Relaxed surfaces of InPSi2 (Pca21)

Miller indices refer to the conventional cell with roughly a = 6.9 Å, b = 8.0 Å, c = 13.0 Å. A slab's termination, or an adsorbate's site, needn't be the most stable one. Unless it was free, the lattice is the bulk crystal's, which may come from another functional.

A (010) slab (16 In, 16 P and 32 Si atoms), relaxed in r2SCAN+rVV10:
64
Lattice="6.887 0 0 0 13.0189 0 0 0 28.1683" pbc="T T F"
P 2.058 0.581 6.954
P 4.3 3.958 6.993
P 1.385 7.091 6.954
P 6.03 10.468 6.993
In 1.992 3.047 7.541
In 1.452 9.557 7.541
In 3.731 6.348 7.571
In 6.6 12.857 7.571
Si 2.857 0.141 9.045
Si 0.586 6.65 9.045
Si 5.077 3.434 9.062
Si 5.253 9.943 9.062
Si 5.049 1.059 9.23
Si 0.41 4.265 9.21
Si 5.281 7.568 9.23
Si 3.033 10.775 9.21
Si 1.644 1.027 10.896
Si 3.88 4.275 10.922
Si 1.8 7.537 10.896
Si 6.45 10.784 10.922
Si 6.326 0.163 11.027
Si 1.672 3.399 11.013
Si 4.004 6.672 11.027
Si 1.772 9.909 11.013
In 2.883 0.038 12.931
In 5.192 3.287 12.928
In 0.561 6.548 12.931
In 5.138 9.797 12.928
P 5.342 0.743 12.982
P 0.751 4.001 12.986
P 4.989 7.252 12.982
P 2.693 10.51 12.986
In 6.326 0.038 15.237
P 1.898 0.743 15.187
In 1.749 3.287 15.241
P 4.194 4.001 15.182
In 4.004 6.548 15.237
P 1.545 7.252 15.187
In 1.695 9.797 15.241
P 6.136 10.51 15.182
Si 2.883 0.163 17.142
Si 0.561 6.672 17.142
Si 5.115 3.399 17.155
Si 0.437 4.275 17.247
Si 5.215 9.909 17.155
Si 3.006 10.784 17.247
Si 5.087 1.027 17.272
Si 5.243 7.537 17.272
Si 1.606 1.059 18.939
Si 1.838 7.568 18.939
Si 3.854 4.265 18.959
Si 6.477 10.775 18.959
Si 6.301 0.141 19.123
Si 1.634 3.434 19.107
Si 4.029 6.65 19.123
Si 1.81 9.943 19.107
In 5.435 3.047 20.627
In 0.287 6.348 20.597
In 4.895 9.557 20.627
In 3.156 12.857 20.597
P 5.502 0.581 21.214
P 0.857 3.958 21.176
P 4.829 7.091 21.214
P 2.587 10.468 21.176
